Relaxed crystal structures

FePSe (P21/c), relaxed in r2SCAN+rVV10:
{"group": "P2_1/c", "cell": {"a": 5.744, "b": 5.673, "c": 5.752, "beta": 112.72}, "sites": [["Fe", "4e", 0.2837, 0.0101, 0.2911], ["P", "4e", 0.3516, 0.3604, 0.169], ["Se", "4e", 0.1562, 0.6228, 0.3608]]}

CoPSe (Pca21), relaxed in r2SCAN+rVV10:
{"group": "Pca2_1", "cell": {"a": 5.561, "b": 5.595, "c": 5.549}, "sites": [["Co", "4a", 0.9876, 0.2657, 0], ["P", "4a", 0.3797, 0.6227, 0.3752], ["Se", "4a", 0.618, 0.8634, 0.6129]]}

CoPSe (P213), relaxed in r2SCAN+rVV10:
{"group": "P2_13", "cell": {"a": 5.566}, "sites": [["Co", "4a", 0.9888, 0.9888, 0.9888], ["P", "4a", 0.3817, 0.3817, 0.3817], ["Se", "4a", 0.6202, 0.6202, 0.6202]]}

CoPSe (Pmn21), relaxed in r2SCAN+rVV10:
{"group": "Pmn2_1", "cell": {"a": 3.466, "b": 4.592, "c": 5.553}, "sites": [["Co", "2a", 0, 0.2695, 0], ["P", "2a", 0, 0.4604, 0.369], ["Se", "2a", 0, 0.0508, 0.619]]}
